Relaxed structures from a DFT study of gaseous AlH(SMe); name: hydrido(methanethiolato)aluminium

They can include metastable forms and fragments. An ion may have rearranged or come apart. Learned potentials proposed many of the starting structures.

The neutral form of AlH(SMe) (1 Al, 1 C, 4 H and 1 S atoms, doublet), relaxed in ωB97X-D3(BJ):
7
pbc="F F F"
Al -1.585 1.198 0.212
H -2.647 1.728 1.279
C 0.921 -0.611 -0.419
S -0.113 -0.184 1.02
H 1.425 0.27 -0.814
H 1.672 -1.322 -0.076
H 0.327 -1.077 -1.203

The cation of AlH(SMe) (1 Al, 1 C, 4 H and 1 S atoms, charge +1, singlet), relaxed in ωB97X-D3(BJ):
7
pbc="F F F"
Al -1.545 1.095 0.431
H -2.555 2.131 -0.119
C 0.904 -0.66 -0.202
S -0.211 -0.3 1.226
H 1.445 0.231 -0.51
H 1.609 -1.388 0.198
H 0.353 -1.109 -1.024

The anion of AlH(SMe) (1 Al, 1 C, 4 H and 1 S atoms, charge -1, singlet), relaxed in ωB97X-D3(BJ):
7
pbc="F F F"
Al 1.966 0.669 0.416
H 2.642 0.189 1.879
C -1 -0.148 -0.568
S 0.037 -0.47 0.891
H -1.931 0.344 -0.275
H -1.249 -1.084 -1.076
H -0.465 0.5 -1.268
